Relaxed structures: I4/mmm SrO2(001) on Fd-3m Ge(100)

5 cells of SrO2(001) on 4 of Ge(100), with [2-10] along [011]; the film is strained by +1.3% and +1.3% in the plane and −0.4% along its normal. The learned potential PET-MAD placed the film on the substrate, for up to three pairs of terminations. DFT then relaxed up to 6 Å on each side of the interface, with the rest of the substrate held and the rest of the film rigid, and the same atoms of each slab alone.

The interface (64 Ge, 8 H, 60 O and 30 Sr atoms), relaxed in r2SCAN+rVV10:
162
Lattice="8.0016 0 0 0 8.0016 0 0 0 56" pbc="T T F"
H 1.194 2.016 6.577
H 2.812 2.007 6.582
H 5.195 2.016 6.577
H 6.813 2.007 6.582
H 1.194 6.016 6.577
H 2.812 6.008 6.582
H 5.195 6.016 6.577
H 6.813 6.008 6.582
Ge 0.005 2.009 7.521
Ge 4.006 2.009 7.521
Ge 0.005 6.01 7.521
Ge 4.006 6.01 7.521
Ge 0.003 0.008 8.898
Ge 4.004 0.008 8.898
Ge 0.003 4.009 8.898
Ge 4.004 4.009 8.898
Ge 2.004 0.005 10.307
Ge 6.004 0.005 10.307
Ge 2.004 4.005 10.307
Ge 6.004 4.005 10.307
Ge 2.001 2.005 11.728
Ge 6.002 2.005 11.728
Ge 2.001 6.005 11.728
Ge 6.002 6.005 11.728
Ge 0 2 13.145
Ge 4.001 2 13.145
Ge 0 6.001 13.145
Ge 4.001 6.001 13.145
Ge 0 0 14.56
Ge 4.001 0 14.56
Ge 0 4.001 14.56
Ge 4.001 4.001 14.56
Ge 2 0 15.974
Ge 6.001 0 15.974
Ge 2 4.001 15.974
Ge 6.001 4.001 15.974
Ge 2 2 17.389
Ge 6.001 2 17.389
Ge 2 6.001 17.389
Ge 6.001 6.001 17.389
Ge 0 2 18.803
Ge 4.001 2 18.803
Ge 0 6.001 18.803
Ge 4.001 6.001 18.803
Ge 0 0 20.218
Ge 4.001 0 20.218
Ge 0 4.001 20.218
Ge 4.001 4.001 20.218
Ge 2 0 21.632
Ge 6.001 0 21.632
Ge 2 4.001 21.632
Ge 6.001 4.001 21.632
Ge 2 2 23.047
Ge 6.001 2 23.047
Ge 2 6.001 23.047
Ge 6.001 6.001 23.047
Ge 7.999 2.015 24.421
Ge 4.006 5.986 24.439
Ge 3.997 2.004 24.513
Ge -0.001 5.997 24.543
Ge 0.012 0.1 25.896
Ge 7.99 3.912 25.938
Ge 3.976 4.048 25.94
Ge 3.97 7.945 25.897
Ge 6.007 7.994 27.317
Ge 1.987 0.052 27.369
Ge 1.981 3.939 27.395
Ge 6.004 4.036 27.411
Ge 5.027 1.982 28.355
Ge 1.36 6.015 28.647
Ge 6.712 6.058 28.712
Ge 2.553 1.997 28.851
O 1.91 6.002 30.269
O 6.122 6.218 30.307
O 4.592 0.721 31.268
O 7.952 2.231 31.328
O 3.351 3.677 31.357
Sr 3.959 6.21 31.899
Sr 2.308 1.386 32.226
Sr 5.629 3.047 32.239
Sr 0.789 4.708 32.165
Sr 7.136 7.699 32.163
O 4.787 0.609 32.725
O 1.513 7.098 32.741
O 7.959 2.191 32.808
O 3.151 3.842 32.798
O 6.415 5.319 32.798
O 2.387 1.459 34.647
O 0.817 4.538 34.644
O 3.956 6.221 34.628
O 7.102 7.881 34.642
O 5.521 2.927 34.651
Sr 6.362 5.412 35.224
Sr 1.551 7.009 35.199
Sr 4.738 0.583 35.394
Sr 7.961 2.21 35.393
Sr 3.18 3.834 35.394
O 2.361 1.413 36.115
O 5.561 3.014 36.115
O 0.76 4.614 36.115
O 3.961 6.214 36.115
O 7.161 7.815 36.115
O 4.761 0.613 37.922
O 7.962 2.214 37.922
O 3.161 3.814 37.922
O 6.361 5.414 37.922
O 1.56 7.015 37.922
Sr 2.361 1.414 38.671
Sr 5.562 3.014 38.671
Sr 0.761 4.615 38.671
Sr 3.961 6.215 38.671
Sr 7.162 7.815 38.671
O 4.761 0.613 39.42
O 7.962 2.214 39.42
O 3.161 3.814 39.42
O 6.361 5.414 39.42
O 1.56 7.015 39.42
O 2.361 1.413 41.227
O 5.561 3.014 41.227
O 0.76 4.614 41.227
O 3.961 6.214 41.227
O 7.162 7.815 41.227
Sr 4.761 0.614 41.976
Sr 7.962 2.214 41.976
Sr 3.161 3.814 41.976
Sr 6.362 5.415 41.976
Sr 1.561 7.015 41.976
O 2.361 1.413 42.725
O 5.561 3.014 42.725
O 0.76 4.614 42.725
O 3.961 6.214 42.725
O 7.161 7.815 42.725
O 4.761 0.613 44.532
O 7.962 2.214 44.532
O 3.161 3.814 44.532
O 6.361 5.414 44.532
O 1.56 7.015 44.532
Sr 2.35 1.414 45.272
Sr 5.55 3.014 45.272
Sr 0.749 4.614 45.272
Sr 3.95 6.215 45.272
Sr 7.151 7.815 45.272
O 4.745 0.616 46.022
O 7.946 2.216 46.022
O 3.145 3.816 46.022
O 6.346 5.417 46.022
O 1.545 7.017 46.022
O 2.355 1.409 47.84
O 5.556 3.009 47.84
O 0.755 4.61 47.84
O 3.955 6.21 47.84
O 7.156 7.81 47.84
Sr 4.752 0.605 48.55
Sr 7.953 2.205 48.55
Sr 3.152 3.806 48.55
Sr 6.353 5.406 48.55
Sr 1.552 7.006 48.55
O 2.349 1.402 49.346
O 5.55 3.003 49.346
O 0.749 4.603 49.346
O 3.949 6.203 49.346
O 7.15 7.804 49.346

The strained slab of I4/mmm SrO2(001) alone (60 O and 30 Sr atoms), relaxed in r2SCAN+rVV10:
90
Lattice="8.0016 0 0 0 8.0016 0 0 0 32" pbc="T T F"
O 4.743 0.624 6.994
O 7.944 2.224 6.994
O 3.143 3.824 6.994
O 6.343 5.424 6.994
O 1.542 7.025 6.994
Sr 2.344 1.425 7.794
Sr 5.545 3.025 7.794
Sr 0.744 4.625 7.794
Sr 3.944 6.226 7.794
Sr 7.145 7.826 7.794
O 4.744 0.626 8.495
O 7.944 2.227 8.495
O 3.144 3.827 8.495
O 6.345 5.428 8.495
O 1.543 7.027 8.495
O 2.334 1.434 10.308
O 5.535 3.035 10.308
O 0.734 4.635 10.308
O 3.935 6.235 10.308
O 7.135 7.836 10.308
Sr 4.744 0.628 11.044
Sr 7.945 2.229 11.044
Sr 3.144 3.829 11.044
Sr 6.345 5.429 11.044
Sr 1.544 7.03 11.044
O 2.352 1.424 11.791
O 5.553 3.025 11.791
O 0.752 4.625 11.791
O 3.953 6.225 11.791
O 7.153 7.826 11.791
O 4.753 0.624 13.599
O 7.953 2.225 13.599
O 3.152 3.825 13.599
O 6.353 5.425 13.599
O 1.552 7.026 13.599
Sr 2.353 1.425 14.348
Sr 5.553 3.025 14.348
Sr 0.752 4.626 14.348
Sr 3.953 6.226 14.348
Sr 7.154 7.826 14.348
O 4.753 0.624 15.097
O 7.953 2.225 15.097
O 3.152 3.825 15.097
O 6.353 5.425 15.097
O 1.552 7.026 15.097
O 2.352 1.424 16.904
O 5.553 3.025 16.904
O 0.752 4.625 16.904
O 3.953 6.225 16.904
O 7.153 7.826 16.904
Sr 4.753 0.625 17.653
Sr 7.954 2.225 17.653
Sr 3.153 3.825 17.653
Sr 6.353 5.426 17.653
Sr 1.553 7.026 17.653
O 2.352 1.424 18.402
O 5.553 3.025 18.402
O 0.752 4.625 18.402
O 3.953 6.225 18.402
O 7.153 7.826 18.402
O 4.753 0.624 20.209
O 7.953 2.225 20.209
O 3.152 3.825 20.209
O 6.353 5.425 20.209
O 1.552 7.026 20.209
Sr 2.341 1.425 20.949
Sr 5.542 3.025 20.949
Sr 0.741 4.625 20.949
Sr 3.942 6.226 20.949
Sr 7.142 7.826 20.949
O 4.737 0.627 21.698
O 7.938 2.227 21.698
O 3.137 3.827 21.698
O 6.337 5.428 21.698
O 1.536 7.028 21.698
O 2.347 1.42 23.516
O 5.547 3.02 23.516
O 0.746 4.621 23.516
O 3.947 6.221 23.516
O 7.148 7.821 23.516
Sr 4.744 0.616 24.227
Sr 7.945 2.216 24.227
Sr 3.144 3.817 24.227
Sr 6.344 5.417 24.227
Sr 1.543 7.017 24.227
O 2.341 1.413 25.023
O 5.541 3.014 25.023
O 0.74 4.614 25.023
O 3.941 6.214 25.023
O 7.142 7.815 25.023
